Relaxed surfaces of SnPNa (R3m)

Miller indices refer to the conventional cell with roughly a = 3.9 Å, c = 17.3 Å. A slab's termination, or an adsorbate's site, needn't be the most stable one. Unless it was free, the lattice is the bulk crystal's, which may come from another functional.

A (11-20) slab (8 Na, 8 P and 8 Sn atoms), relaxed in r2SCAN+rVV10:
24
Lattice="6.3352 0 0 -2.3644 6.2727 0 0 0 28.3659" pbc="T T F"
Na 2.062 3.422 7.249
P -0.645 4.449 7.346
Sn 3.852 5.94 8.038
Na 0.903 6.255 9.129
P 0.961 1.65 9.234
Sn 5.157 3.096 9.488
Na 2.4 3.294 11.233
Sn 0.203 0.053 11.257
P -0.143 4.704 11.331
Na 3.604 0.217 13.188
P 0.973 1.613 13.18
Sn -1.058 3.236 13.248
Sn 0.124 0.1 15.118
Na 2.422 3.354 15.178
P -0.209 4.749 15.186
P 1.039 1.567 17.035
Na 3.582 0.157 17.133
Sn -0.979 3.189 17.109
Sn 3.975 6.232 18.878
P -0.221 4.786 19.132
Na 2.085 3.118 19.237
Sn 5.035 2.804 20.328
P 0.537 1.312 21.02
Na 3.244 0.285 21.117

A (10-11) slab (5 Na, 5 P and 5 Sn atoms), relaxed in r2SCAN+rVV10 with the first 5 atoms held:
15
Lattice="3.8703 0 0 -1.9351 6.0324 0 0 0 29.587" pbc="T T F"
Na 1.935 4.262 12.296
Sn 0 1.265 13.998
P 1.935 2.77 14.851
Na 0 4.883 15.59
Sn 1.935 1.886 17.291
Sn 0 0.074 7.86
P 1.935 1.699 8.214
Na 0 3.652 9.038
Sn 1.935 0.649 10.667
P 0 2.163 11.562
P 0 3.39 18.108
Na 1.935 5.538 18.777
Sn 0 3.052 20.713
P 1.935 4.508 21.463
Na 1.935 0.544 21.886
